Relaxed structures from a DFT study of an O vacancy near the interface of amorphous SiO2 on amorphous InGaZnO4

They can include metastable forms and reference structures, such as a clean host or a free molecule. Learned potentials proposed many of the starting structures, and made any amorphous part.

A periodic cell (Ga20In20O149Si35Zn20), relaxed in r2SCAN:
244
Lattice="11 0 0 0 11 0 0 0 26.3236" pbc="T T T"
O 4.759 10.312 0.012
O 7.083 4.405 0.122
Si 9.569 10.255 0.143
O 6.801 1.773 0.364
O 7.915 9.984 0.41
O 10.009 0.728 0.473
O 1.641 7.548 0.461
Zn 8.863 2.199 0.575
Zn 0.366 5.961 0.626
Ga 6.36 0.01 0.685
O 2.193 2.604 0.744
O 4.808 3.726 0.673
O 9.435 6.33 0.84
O 2.163 10.552 0.81
O 6.315 7.542 1.077
O 10.239 9.147 1.141
In 5.882 5.551 1.427
In 8.391 7.991 1.39
Ga 0.994 8.768 1.897
Zn 2.898 3.976 1.969
In 1.919 1.078 2.214
O 9.001 3.298 2.161
O 0.949 4.782 2.155
O 6.04 10.693 2.462
Zn 4.593 9.356 2.628
O 4.143 5.359 2.7
O 2.773 8.499 2.8
Ga 10.643 3.621 2.857
O 0.158 7.508 3.095
O 0.781 10.304 3.131
O 5.915 2.706 3.188
O 0.426 2.044 3.324
Zn 7.801 2.522 3.408
O 8.145 8.575 3.363
O 3.502 10.961 3.357
O 3.097 2.64 3.496
O 6.76 5.428 3.485
Ga 5.267 4.292 3.821
Zn 3.588 6.982 3.754
Zn 7.464 10.296 3.805
Zn 0.797 5.879 3.894
In 5.07 1.069 4.086
O 8.519 0.888 4.178
O 5.098 8.185 4.25
Ga 2.249 9.862 4.167
Zn 6.793 7.318 4.314
O 10.323 4.527 4.5
In 10.613 0.595 4.604
In 9.861 8.085 4.603
O 2.374 6.108 4.982
Ga 2.533 2.18 5.194
In 8.333 4.918 5.312
O 6.26 10.8 5.31
O 1.697 0.536 5.429
O 8.321 6.92 5.439
O 4.74 4.583 5.524
O 7.245 3.177 5.557
O 10.228 9.817 5.601
O 2.551 8.969 5.703
O 4.231 1.821 5.925
Zn 5.148 9.202 6.01
O 0.065 7.021 6.099
In 7.919 1.209 6.327
O 10.074 1.847 6.278
O 1.835 3.519 6.329
Zn 10.823 3.646 6.308
Ga 3.115 4.952 6.348
Ga 1.809 7.481 6.498
Ga 5.639 3.519 6.796
O 6.201 7.951 7.114
O 9.405 4.821 7.238
In 2.041 10.442 7.277
O 2.932 6.371 7.469
Zn 10.013 9.792 7.516
O 4.253 10.113 7.544
O 6.146 1.825 7.586
Ga 10.079 6.572 7.609
O 8.138 10.577 7.641
Ga 4.521 0.936 7.681
O 6.587 4.907 7.696
O 3.987 3.876 7.923
Ga 7.507 8.866 7.961
O 9.198 8.079 8.171
O 1.526 8.576 8.187
O 2.756 1.222 8.252
Zn 10.351 1.611 8.303
O 8.508 2.246 8.445
O 0.289 10.937 8.378
Ga 2.374 2.995 8.461
Zn 5.728 6.608 8.454
Ga 7.972 4.04 8.606
O 0.536 3.191 8.781
O 0.384 6.077 8.842
Ga 6.883 1.442 9.374
In 2.297 6.948 9.428
O 4.343 7.615 9.538
O 5.082 0.684 9.659
Ga 10.782 4.591 9.739
O 6.874 9.053 9.702
In 4.788 9.589 9.751
O 6.631 3.277 9.92
Zn 4.84 4.073 9.864
O 8.952 4.92 9.925
Zn 0.908 9.625 9.953
O 3.125 3.02 10.257
O 6.29 6.099 10.455
O 3.498 5.534 10.605
O 2.851 10.105 10.723
O 10.337 10.365 10.837
O 7.699 0.717 10.865
In 3.145 1.107 10.961
In 8.387 9.67 10.955
O 1.385 8.004 11.098
Ga 7.941 5.856 11.236
Ga 4.779 6.723 11.348
O 9.779 2.56 11.423
O 0.551 4.958 11.373
Zn 2.382 4.248 11.559
O 8.985 7.302 11.682
Ga 10.584 0.929 11.816
In 7.734 2.67 11.803
O 1.283 1.617 11.964
O 4.77 8.502 12.064
O 5.712 2.522 12.359
In 0.152 6.91 12.368
O 7.625 4.647 12.596
Zn 10.563 3.852 12.662
In 2.705 8.941 12.727
O 7.597 9.489 12.873
O 3.611 1.107 13.044
O 4.584 5.724 13.1
O 9.932 0.075 13.391
O 2.202 6.871 13.404
Si 5.109 1.542 13.538
O 2.468 4.172 13.487
Ga 5.766 9.202 13.544
Zn 8.526 7.897 13.572
O 5.934 0.141 13.665
O 10.23 5.521 13.668
O 10.421 8.411 13.697
O 1.382 10.187 13.749
Zn 7.913 0.225 13.752
In 5.974 4.22 13.914
Si 3.129 5.628 13.916
In 1.91 2.028 13.986
O 8.219 2.119 14.019
Si 10.845 9.912 14.131
O 10.862 2.69 14.169
O 6.65 7.749 14.408
O 4.085 9.224 14.523
O 5.093 2.535 14.788
Si 9.462 2.563 14.991
Si 9.761 5.468 15.214
O 8.664 6.667 15.445
O 3.438 5.655 15.506
O 9.086 4.042 15.55
O 6.375 5.299 15.556
Si 7.006 6.738 15.641
O 10.382 10.059 15.695
O 2.144 2.046 15.961
O 0.055 5.679 16.142
Si 4.058 9.699 16.09
O 9.709 1.567 16.235
O 5.394 10.585 16.297
O 2.751 10.539 16.506
O 7.908 10.756 16.474
Si 9.511 0.019 16.654
Si 3.613 5.12 17.03
Si 2.488 1.03 17.133
O 4.436 3.754 17.085
O 6.646 7.421 17.058
O 4.208 8.466 17.11
Si 6.528 0.181 17.257
O 6.336 1.782 17.391
O 2.113 4.93 17.641
Si 0.6 5.497 17.639
Si 4.993 2.527 17.945
Si 5.256 7.518 17.891
O 3.806 1.429 18.011
O 4.456 6.125 17.991
O 1.27 0.983 18.196
O 9.941 10.773 18.181
O 0.587 6.984 18.286
O 10.609 4.539 18.496
O 6.491 10.548 18.75
Si 10.937 0.727 19.04
O 10.084 2.075 19.322
O 5.732 8.101 19.339
O 5.402 3.07 19.427
O 2.611 8.129 19.585
Si 1.181 7.376 19.72
Si 10.364 3.588 19.78
Si 5.868 9.628 19.92
O 4.332 10.001 20.312
O 0.322 0.026 20.43
O 3.167 3.972 20.433
O 0.176 8.378 20.494
O 1.414 6.03 20.576
O 0.689 3.528 20.694
Si 4.751 3.841 20.67
O 9.143 4.152 20.712
O 5.286 5.369 20.833
Si 3.337 8.851 20.846
Si 1.832 4.567 21.094
Si 0.613 9.718 21.311
O 6.687 9.785 21.297
O 4.077 7.688 21.721
O 2.181 9.572 21.713
O 5.037 3.04 22.046
Si 5.063 6.441 22.017
Si 8.859 3.999 22.3
O 6.529 7.017 22.337
O 7.616 3.007 22.556
O 2.02 4.703 22.69
O 10.803 9.833 22.673
Si 6.732 10.351 22.842
O 6.073 0.835 22.939
Si 6.168 2.436 23.028
O 10.232 3.526 23.003
O 8.923 8.042 23.03
O 8.52 5.431 23.06
O 8.319 10.613 23.117
O 4.46 5.631 23.319
Si 7.812 6.911 23.279
Si 9.451 9.528 23.456
Si 3.001 5.141 23.881
O 6.133 9.351 23.933
O 5.857 2.942 24.543
Si 10.651 3.516 24.576
O 2.409 6.482 24.602
O 0.855 2.466 24.781
O 7.39 6.853 24.85
O 3.067 3.85 24.87
O 2.735 9.271 25.001
O 9.848 9.625 25.005
O 3.087 1.066 25.136
O 10.938 5.009 25.199
O 9.222 3.186 25.298
In 5.47 8.046 25.411
Si 2.333 2.498 25.451
In 8.731 5.287 25.557
Si 2.759 7.727 25.582
Si 3.183 10.603 25.88
Si 6.047 3.153 26.136

A periodic cell (Ga20In20O149Si35Zn20, charge +2), relaxed in r2SCAN:
244
Lattice="11 0 0 0 11 0 0 0 26.3236" pbc="T T T"
O 4.439 3.065 0.054
Si 8.994 9.555 0.153
In 4.592 5.289 0.347
O 6.812 1.939 0.416
O 8.461 0.07 0.455
O 7.592 8.71 0.503
Zn 8.859 2.004 0.577
Zn 0.324 5.906 0.636
O 1.55 7.631 0.55
Ga 6.563 0.154 0.786
O 9.324 6.002 0.982
O 2.205 2.826 1.072
O 10.081 9.027 1.218
O 3.158 10.76 1.21
In 8.72 7.491 2.131
Ga 0.819 8.683 2.094
O 8.996 3.071 2.155
O 0.756 4.909 2.28
In 2.106 1.181 2.38
O 4.271 5.345 2.396
O 5.994 10.758 2.447
Zn 2.559 4.234 2.705
Zn 4.353 9.598 2.68
Ga 10.545 3.622 2.911
O 2.524 8.512 2.966
O 0.761 10.398 3.044
O 5.939 2.875 3.076
O 10.738 7.51 3.196
O 0.454 2.098 3.371
Zn 7.784 2.475 3.502
Ga 5.52 4.577 3.64
O 3.494 0.009 3.745
O 3.122 2.646 3.679
O 8.026 8.541 3.733
Zn 3.57 7.05 3.755
O 6.979 5.692 3.877
Zn 7.287 10.301 3.884
In 5.059 1.319 4.131
O 8.511 0.793 4.219
Zn 0.526 5.944 4.157
O 5.021 8.255 4.175
Ga 2.09 9.941 4.311
O 2.425 5.703 4.495
O 10.157 4.488 4.555
In 10.583 0.673 4.656
Zn 6.674 7.401 4.92
In 9.771 8.255 4.958
O 6.107 10.911 5.313
Ga 2.534 2.196 5.372
O 4.777 4.633 5.362
O 1.647 0.598 5.522
O 7.195 3.078 5.507
In 8.207 4.924 5.497
O 10.714 9.838 5.728
O 2.605 8.997 5.764
O 8.514 6.937 5.924
O 4.268 1.963 6.036
O 0.175 6.941 6.029
Zn 4.92 9.341 5.951
Ga 3.119 5.02 6.15
O 10.048 1.849 6.333
In 7.892 1.24 6.401
O 1.818 3.598 6.371
Zn 10.802 3.636 6.362
Ga 5.544 3.505 6.718
Ga 1.728 7.669 6.665
O 6.156 7.953 6.898
O 8.222 10.387 7.246
O 9.416 4.746 7.299
O 2.909 6.431 7.271
In 2.003 10.537 7.368
O 6.635 4.9 7.543
Ga 9.964 6.568 7.518
Zn 10.064 9.845 7.646
O 4.194 10.167 7.596
O 6.137 1.832 7.657
Ga 4.511 0.973 7.771
Ga 7.508 8.803 7.849
O 4.002 4.012 7.887
O 2.733 1.343 8.22
O 9.232 8.116 8.233
O 1.472 8.65 8.241
Zn 5.649 6.587 8.334
Zn 10.34 1.683 8.406
Ga 2.373 3.128 8.434
O 0.293 0.022 8.501
O 8.47 2.209 8.473
Ga 7.926 4.016 8.623
O 0.367 6.13 8.731
O 0.527 3.259 8.781
In 2.259 6.95 9.405
O 4.309 7.618 9.4
Ga 6.781 1.499 9.463
O 6.847 9.141 9.547
O 5.001 0.708 9.717
Ga 10.739 4.683 9.677
In 4.747 9.585 9.786
O 6.598 3.339 9.919
Zn 4.811 4.12 9.865
O 8.909 4.964 9.891
Zn 0.857 9.673 10.061
O 3.111 3.072 10.227
O 6.241 6.112 10.375
O 3.427 5.576 10.568
O 2.795 10.133 10.701
O 7.64 0.715 10.87
In 3.062 1.15 10.943
In 8.314 9.654 10.945
O 10.25 10.382 10.861
O 1.343 8.011 11.068
Ga 7.884 5.862 11.207
O 0.494 5.014 11.323
Ga 4.744 6.723 11.303
O 9.726 2.576 11.405
Zn 2.308 4.265 11.522
O 8.919 7.32 11.655
Ga 10.514 0.948 11.841
O 1.218 1.651 11.942
In 7.712 2.655 11.87
O 4.748 8.523 11.943
O 5.655 2.527 12.3
In 0.104 6.938 12.362
Zn 10.539 3.882 12.626
O 7.568 4.664 12.57
In 2.654 8.958 12.692
O 7.563 9.493 12.871
O 3.542 1.112 13.01
O 4.528 5.726 13.03
O 2.157 6.889 13.343
O 9.867 0.096 13.414
O 2.41 4.176 13.442
Si 5.051 1.532 13.473
Ga 5.728 9.2 13.47
O 5.883 0.139 13.58
Zn 8.484 7.895 13.556
O 10.258 5.536 13.689
O 10.378 8.435 13.686
O 1.329 10.221 13.691
Zn 7.854 0.202 13.877
In 5.897 4.212 13.869
Si 3.071 5.639 13.85
In 1.853 2.022 13.992
O 8.165 2.132 14.027
O 10.808 2.707 14.125
Si 10.806 9.936 14.123
O 6.548 7.698 14.301
O 4.027 9.211 14.408
O 5.037 2.512 14.73
Si 9.425 2.595 14.976
Si 9.726 5.501 15.218
O 3.369 5.673 15.434
O 8.592 6.686 15.353
O 9.053 4.072 15.535
O 6.326 5.267 15.507
Si 6.932 6.718 15.548
O 10.395 10.093 15.701
O 1.938 1.969 15.986
Si 3.994 9.665 15.985
O 9.691 1.614 16.23
O 10.932 5.755 16.247
O 5.345 10.539 16.167
O 7.875 10.821 16.258
O 2.698 10.5 16.418
Si 9.477 0.061 16.607
O 4.342 3.703 16.918
Si 3.538 5.076 16.931
O 6.57 7.411 16.953
O 4.124 8.409 16.974
Si 6.484 0.173 17.091
Si 2.382 0.944 17.121
O 6.244 1.756 17.298
O 2.057 4.834 17.558
Si 0.571 5.453 17.687
Si 4.891 2.508 17.824
Si 5.167 7.466 17.764
O 3.719 1.4 17.943
O 4.382 6.071 17.895
O 9.78 10.804 18.162
O 1.234 0.753 18.256
O 0.677 6.887 18.432
O 6.543 10.469 18.541
O 10.622 4.467 18.566
Si 10.873 0.581 19.088
O 5.64 8.052 19.202
O 5.275 3.153 19.268
O 10.187 2 19.467
O 2.705 8.203 19.579
Si 5.931 9.565 19.715
Si 1.406 7.258 19.805
Si 10.453 3.529 19.865
O 4.476 10.081 20.249
O 0.127 10.742 20.445
O 1.913 5.909 20.541
Si 4.827 3.846 20.63
O 4.997 5.461 20.7
O 0.393 8.105 20.744
O 0.77 3.554 20.787
Si 3.438 8.979 20.806
O 3.268 3.591 20.937
O 9.27 4.082 20.863
O 6.916 9.581 20.987
Si 1.972 4.475 21.264
Si 0.681 9.569 21.394
O 4.204 7.859 21.714
O 2.278 9.712 21.666
O 5.7 3.226 21.83
Si 5.029 6.497 21.93
O 6.6 6.76 22.198
O 6.238 0.696 22.442
Si 9.085 3.823 22.442
Si 6.896 10.215 22.477
O 8.069 2.61 22.716
Si 6.501 2.236 22.781
O 10.944 9.592 22.832
O 1.949 4.814 22.869
O 8.966 7.791 22.917
O 8.454 10.408 22.904
O 10.472 3.509 23.194
O 8.481 5.171 23.235
Si 7.823 6.697 23.206
O 4.387 5.805 23.297
Si 9.48 9.27 23.379
O 6.172 9.244 23.526
Si 2.898 5.55 23.921
O 5.993 2.526 24.296
O 2.339 6.981 24.456
Si 10.901 3.646 24.754
O 7.342 6.786 24.776
O 1.263 2.831 25.027
O 9.537 9.309 25.002
O 10.889 5.214 25.217
O 3.17 1.208 25.339
O 3.045 4.607 25.287
In 6.046 8.426 25.337
O 2.932 9.446 25.305
O 9.51 3.162 25.553
In 8.549 5.139 25.632
Si 2.714 7.897 25.735
Si 2.729 2.767 25.849
Si 5.96 2.943 25.824
O 5.25 10.43 25.979
Si 3.599 10.787 25.988
O 6.513 4.48 26.099
O 4.294 7.378 26.189

A periodic cell (Ga20In20O149Si35Zn20, charge -1, net moment 1 μB), relaxed in r2SCAN:
244
Lattice="11 0 0 0 11 0 0 0 26.3236" pbc="T T T"
O 4.761 10.344 0.079
O 7.646 10.118 0.165
Si 9.345 10.115 0.153
O 6.686 1.99 0.427
O 9.846 0.57 0.5
O 4.489 3.712 0.537
O 1.422 7.403 0.546
Zn 8.822 2.12 0.65
O 2.11 2.404 0.694
Zn 0.321 5.734 0.68
In 4.924 6.019 0.675
Ga 6.249 0.255 0.765
O 2.058 10.331 0.805
O 9.421 6.023 1.085
O 6.399 7.621 1.094
O 9.915 9.004 1.207
In 8.434 7.564 1.934
Ga 0.884 8.671 1.943
Zn 2.985 3.826 1.955
In 1.867 0.944 2.19
O 9.028 3.236 2.196
O 1.048 4.682 2.205
O 6.091 10.819 2.509
O 4.296 5.415 2.631
Zn 4.699 9.343 2.694
O 2.719 8.417 2.8
Ga 10.678 3.573 2.895
O 10.977 7.439 3.116
O 6 2.864 3.157
O 0.737 10.207 3.152
O 0.43 1.971 3.322
O 3.533 10.891 3.277
O 3.12 2.497 3.418
Zn 7.849 2.496 3.517
Ga 5.585 4.571 3.699
Zn 3.677 6.969 3.73
O 8.133 8.552 3.722
O 7.056 5.673 3.903
Zn 0.81 5.874 3.934
Zn 7.411 10.307 3.913
In 5.023 1.217 3.991
Ga 2.287 9.799 4.122
O 8.57 0.833 4.259
O 5.138 8.207 4.261
O 10.377 4.502 4.524
In 10.654 0.587 4.687
In 9.967 8.165 4.792
O 2.434 6.134 4.94
Zn 6.825 7.401 4.936
Ga 2.556 2.213 5.163
O 6.139 10.898 5.29
O 1.776 0.551 5.379
O 4.8 4.598 5.4
In 8.418 4.949 5.38
O 7.318 3.15 5.574
O 2.678 8.999 5.698
O 10.604 9.816 5.788
O 4.267 1.911 5.902
O 8.615 6.962 5.902
Zn 5.019 9.317 5.96
O 0.21 6.984 6.112
O 10.133 1.849 6.333
O 1.885 3.565 6.275
Ga 3.199 4.981 6.271
In 7.941 1.239 6.377
Zn 10.882 3.648 6.359
Ga 1.917 7.514 6.504
Ga 5.657 3.511 6.69
O 6.211 7.936 6.936
In 2.001 10.484 7.237
O 9.456 4.765 7.308
O 3.057 6.389 7.441
Ga 10.007 6.627 7.511
O 8.181 10.491 7.476
Ga 4.518 0.974 7.637
O 6.147 1.835 7.608
O 6.601 4.909 7.649
O 4.252 10.151 7.571
Zn 10.049 9.814 7.655
O 4.026 3.907 7.879
Ga 7.524 8.815 7.88
O 2.758 1.267 8.192
O 1.593 8.612 8.169
Zn 5.643 6.593 8.338
O 9.22 8.118 8.325
Zn 10.376 1.651 8.357
Ga 2.407 3.042 8.423
O 8.501 2.213 8.467
O 0.336 10.987 8.472
Ga 7.976 4.029 8.588
O 0.568 3.248 8.743
O 0.367 6.158 8.789
Ga 6.832 1.463 9.41
In 2.295 6.956 9.393
O 4.362 7.626 9.494
O 6.837 9.084 9.588
O 5.046 0.717 9.689
Ga 10.783 4.669 9.658
In 4.761 9.615 9.713
Zn 4.851 4.114 9.808
O 6.633 3.299 9.923
O 8.948 4.882 9.942
Zn 0.949 9.644 9.967
O 3.14 3.045 10.229
O 6.286 6.095 10.427
O 3.489 5.561 10.583
O 2.856 10.12 10.741
O 7.687 0.698 10.869
In 3.167 1.131 10.949
In 8.381 9.614 10.853
O 10.331 10.317 10.852
O 1.398 8.004 11.088
Ga 7.932 5.848 11.21
O 0.544 4.967 11.326
Ga 4.785 6.737 11.306
O 9.787 2.519 11.416
Zn 2.376 4.266 11.521
O 8.982 7.292 11.655
Ga 10.594 0.893 11.798
In 7.753 2.692 11.781
O 1.29 1.598 11.954
O 4.762 8.494 12.05
In 0.143 6.905 12.333
O 5.732 2.518 12.358
Zn 10.589 3.832 12.613
O 7.624 4.658 12.594
In 2.699 8.935 12.71
O 7.575 9.468 12.781
O 3.621 1.116 13.045
O 4.577 5.724 13.084
O 9.942 0.065 13.392
O 2.19 6.869 13.395
Si 5.123 1.54 13.535
O 2.463 4.17 13.46
Zn 8.518 7.907 13.526
Ga 5.767 9.203 13.511
O 5.945 0.135 13.65
Zn 7.922 0.23 13.581
O 10.251 5.497 13.647
O 10.41 8.394 13.685
O 1.379 10.162 13.77
In 5.966 4.225 13.887
Si 3.122 5.628 13.891
In 1.914 2.028 13.97
O 8.227 2.103 13.992
Si 10.837 9.891 14.131
O 10.871 2.685 14.151
O 6.671 7.778 14.408
O 4.093 9.219 14.515
O 5.111 2.533 14.787
Si 9.468 2.541 14.964
Si 9.765 5.447 15.184
O 8.667 6.642 15.42
O 9.093 4.021 15.533
O 6.354 5.313 15.531
O 3.418 5.656 15.488
Si 7.017 6.737 15.62
O 10.352 10.025 15.691
O 2.132 2.031 15.955
O 0.043 5.679 16.135
Si 4.069 9.708 16.073
O 9.713 1.544 16.213
O 5.379 10.633 16.27
O 2.752 10.526 16.508
O 7.897 10.755 16.531
Si 9.501 0.002 16.651
Si 3.6 5.135 17.012
O 6.669 7.41 17.049
Si 2.488 1.02 17.125
O 4.406 3.759 17.07
O 4.244 8.489 17.112
Si 6.505 0.205 17.252
O 6.328 1.808 17.412
O 2.105 4.969 17.642
Si 0.583 5.512 17.632
Si 4.972 2.546 17.942
Si 5.278 7.513 17.875
O 3.801 1.432 18.006
O 4.463 6.13 17.969
O 1.287 0.962 18.209
O 9.965 10.747 18.173
O 0.549 7 18.288
O 10.608 4.534 18.489
O 6.406 10.559 18.737
Si 10.946 0.708 19.035
O 10.081 2.055 19.282
O 5.75 8.079 19.333
O 5.347 3.113 19.425
O 2.59 8.069 19.64
Si 1.122 7.382 19.734
Si 10.354 3.563 19.756
Si 5.855 9.606 19.907
O 3.127 4.103 20.418
O 4.332 9.926 20.377
O 0.322 0.044 20.454
O 0.146 8.421 20.499
O 1.255 6.03 20.598
O 0.671 3.492 20.685
Si 4.699 3.876 20.675
O 9.123 4.097 20.682
O 5.317 5.36 20.921
Si 3.325 8.783 20.904
Si 1.758 4.588 21.095
O 6.747 9.803 21.235
Si 0.613 9.736 21.338
O 2.173 9.547 21.744
O 4.035 7.615 21.791
O 4.897 3.014 22.029
Si 5.019 6.38 22.142
Si 8.804 3.995 22.266
O 7.476 3.123 22.52
O 6.454 6.974 22.547
O 1.905 4.715 22.69
O 10.832 9.859 22.727
Si 6.771 10.425 22.747
O 6.082 0.881 22.829
O 8.881 8.11 22.84
O 8.573 5.467 22.943
Si 6.069 2.477 23.005
O 10.101 3.415 23.033
O 8.345 10.668 23.091
Si 7.894 6.907 23.243
O 4.361 5.506 23.375
Si 9.437 9.531 23.425
O 6.085 9.435 23.806
Si 2.914 4.941 23.914
O 5.741 2.904 24.53
Si 10.479 3.408 24.617
O 2.928 3.519 24.7
O 0.642 2.302 24.829
O 2.37 6.184 24.822
O 7.695 6.965 24.862
O 9.689 9.483 25.012
O 2.875 0.76 25.09
O 10.8 4.885 25.248
O 9.024 3.129 25.342
O 3.037 8.84 25.26
Si 2.169 2.235 25.405
In 6.4 8.595 25.592
In 8.583 5.207 25.758
Si 2.745 7.347 25.897
Si 3.155 10.363 25.942
Si 5.846 3.28 26.115
O 6.653 4.7 26.3

A periodic cell (Ga20In20O149Si35Zn20, charge +2), relaxed in r2SCAN:
244
Lattice="11 0 0 0 11 0 0 0 26.3236" pbc="T T T"
O 7.698 10.008 0.134
Si 9.382 10.102 0.078
O 6.852 1.86 0.311
O 9.886 0.552 0.404
O 1.177 7.548 0.386
Zn 8.915 2.14 0.587
O 4.845 3.709 0.601
Ga 6.315 0.172 0.694
O 2.234 2.532 0.723
Zn 0.309 5.629 0.665
O 2.213 10.519 0.736
O 9.416 6.033 0.871
O 6.467 7.461 0.98
O 9.919 9.034 1.198
In 5.883 5.492 1.357
In 8.559 7.543 1.879
Zn 2.879 3.856 2.019
Ga 0.59 8.621 2.079
In 1.845 0.958 2.175
O 8.956 3.172 2.211
O 0.925 4.708 2.257
O 6.114 10.864 2.451
O 4.116 5.267 2.632
Ga 10.584 3.545 2.929
O 2.245 8.229 2.884
O 10.567 7.356 3.129
Zn 4.937 9.432 3.076
O 0.64 10.257 3.114
O 5.876 2.725 3.197
O 3.456 10.74 3.242
O 0.377 1.955 3.3
O 6.776 5.476 3.39
O 3.054 2.44 3.484
Zn 7.745 2.441 3.483
Zn 3.386 6.844 3.591
O 7.962 8.56 3.569
Ga 5.321 4.348 3.814
In 4.878 1.117 4.011
Zn 0.578 5.891 4.024
Zn 7.38 10.333 3.966
Ga 2.163 9.724 4.106
O 4.915 7.907 4.173
O 8.47 0.843 4.378
O 10.247 4.435 4.563
Zn 6.637 7.24 4.55
In 10.609 0.568 4.678
In 9.668 8.129 4.884
O 2.256 6.059 4.96
O 5.762 10.491 5.044
Ga 2.502 2.15 5.249
O 1.724 0.484 5.393
In 8.318 4.857 5.444
O 4.734 4.614 5.5
O 7.207 3.139 5.554
O 8.198 6.844 5.58
O 2.631 8.932 5.689
O 10.548 9.748 5.701
O 4.248 1.877 5.938
O 0.015 6.938 6.102
Zn 4.81 9.065 6.064
O 1.829 3.527 6.309
Ga 3.093 4.969 6.318
O 10.16 1.83 6.363
Zn 10.85 3.647 6.432
In 8.037 1.353 6.502
Ga 1.766 7.477 6.484
Ga 5.563 3.471 6.79
O 6.087 7.906 7.044
O 8.144 10.421 7.248
O 9.409 4.788 7.305
In 1.968 10.425 7.273
O 2.921 6.384 7.441
O 6.129 1.761 7.617
Zn 10.009 9.764 7.595
O 4.157 10.099 7.643
Ga 4.468 0.911 7.695
O 6.583 4.861 7.652
Ga 10.063 6.546 7.677
O 3.97 3.893 7.919
Ga 7.419 8.843 7.864
O 9.122 8.052 8.124
O 1.438 8.549 8.122
O 2.689 1.253 8.155
Zn 10.374 1.614 8.45
Zn 5.678 6.575 8.433
O 8.496 2.232 8.488
Ga 2.368 3.01 8.482
O 0.264 10.922 8.462
Ga 7.924 4.034 8.667
O 0.522 3.223 8.774
O 0.379 6.068 8.87
In 2.277 6.973 9.414
Ga 6.727 1.484 9.473
O 4.32 7.625 9.523
O 6.855 9.201 9.596
O 4.966 0.724 9.703
Ga 10.76 4.592 9.781
In 4.742 9.601 9.807
O 6.583 3.315 9.939
Zn 4.792 4.097 9.89
O 8.932 4.934 9.943
Zn 0.876 9.668 10.039
O 3.089 3.023 10.261
O 6.291 6.149 10.428
O 3.485 5.542 10.594
O 2.802 10.127 10.753
O 7.638 0.744 10.87
O 10.283 10.41 10.883
In 3.106 1.128 11.033
In 8.334 9.701 10.97
O 1.358 8.015 11.078
Ga 7.924 5.881 11.252
Ga 4.77 6.74 11.337
O 9.764 2.571 11.433
O 0.539 4.973 11.395
Zn 2.366 4.27 11.572
O 8.963 7.338 11.674
Ga 10.566 0.949 11.898
In 7.733 2.662 11.878
O 1.262 1.655 12.009
O 4.777 8.543 12.021
O 5.688 2.538 12.354
In 0.14 6.938 12.38
O 7.602 4.663 12.596
Zn 10.547 3.875 12.682
In 2.702 8.957 12.745
O 7.599 9.524 12.896
O 3.594 1.127 13.089
O 4.582 5.759 13.078
O 2.199 6.899 13.384
O 9.916 0.094 13.461
Si 5.103 1.561 13.548
O 2.477 4.202 13.496
Ga 5.77 9.221 13.531
Zn 8.525 7.921 13.578
O 5.935 0.167 13.657
O 10.224 5.549 13.676
O 10.417 8.431 13.718
O 1.375 10.205 13.738
Zn 7.906 0.223 13.909
In 5.955 4.251 13.924
Si 3.133 5.665 13.908
In 1.91 2.08 14.038
O 8.221 2.148 14.064
O 10.858 2.717 14.177
Si 10.853 9.925 14.167
O 6.632 7.741 14.368
O 4.092 9.222 14.499
O 5.096 2.558 14.793
Si 9.474 2.603 15.027
Si 9.771 5.516 15.23
O 8.66 6.705 15.432
O 3.458 5.705 15.49
O 9.117 4.085 15.588
O 6.383 5.314 15.564
Si 7.003 6.759 15.622
O 10.442 10.079 15.744
O 2.094 2.076 16.016
Si 4.075 9.714 16.064
O 0.061 5.778 16.15
O 5.426 10.587 16.243
O 9.749 1.604 16.263
O 7.945 10.805 16.386
O 2.778 10.571 16.458
Si 9.55 0.054 16.669
O 4.429 3.773 17.046
Si 3.629 5.152 17.01
O 6.65 7.468 17.024
Si 2.502 1.032 17.143
O 4.212 8.495 17.102
Si 6.556 0.208 17.188
O 6.353 1.805 17.338
O 2.131 4.976 17.621
Si 0.636 5.584 17.635
Si 5.01 2.551 17.896
Si 5.268 7.542 17.867
O 3.838 1.439 17.991
O 4.481 6.144 17.977
O 1.325 0.896 18.245
O 9.924 10.82 18.215
O 0.676 7.067 18.295
O 10.647 4.635 18.505
O 6.553 10.555 18.668
Si 10.964 0.742 19.066
O 10.181 2.137 19.298
O 5.764 8.115 19.313
O 5.426 3.119 19.369
O 2.717 8.211 19.602
Si 1.285 7.457 19.721
Si 10.424 3.651 19.759
Si 5.975 9.64 19.856
O 3.182 3.989 20.434
O 4.484 10.046 20.372
O 0.3 0.083 20.501
O 0.289 8.449 20.525
Si 4.773 3.873 20.617
O 1.519 6.118 20.587
O 0.709 3.637 20.73
O 9.174 4.161 20.689
O 5.284 5.403 20.82
Si 3.452 8.914 20.869
Si 1.883 4.646 21.099
O 6.908 9.787 21.166
Si 0.719 9.786 21.343
O 2.297 9.671 21.719
O 4.15 7.729 21.763
O 5.07 3.054 21.98
Si 5.121 6.463 22.018
Si 8.93 3.972 22.265
O 6.626 6.97 22.291
O 7.649 3.055 22.559
O 2.078 4.818 22.71
Si 6.88 10.383 22.682
O 6.189 0.839 22.764
O 9.046 8.062 22.781
O 10.982 9.832 22.773
Si 6.2 2.433 22.935
O 10.27 3.444 22.996
O 8.662 5.425 23.038
Si 7.973 6.921 23.125
O 8.445 10.614 23.094
O 4.54 5.651 23.347
Si 9.555 9.491 23.392
O 6.173 9.365 23.71
Si 3.114 5.093 23.893
O 5.821 2.843 24.459
Si 10.724 3.442 24.553
O 7.683 6.978 24.733
O 0.923 2.386 24.758
O 3.127 3.774 24.829
O 2.613 6.407 24.82
O 9.778 9.389 24.994
O 3.175 0.993 25.099
O 0.043 4.958 25.136
O 2.896 9.082 25.083
O 9.323 3.153 25.34
Si 2.401 2.421 25.428
In 8.784 5.252 25.425
Si 2.176 7.742 25.513
In 6.456 8.536 25.507
Si 3.283 10.552 25.883
Si 6.064 3.18 26.012
O 7.036 4.494 26.197
O 4.878 10.257 26.233
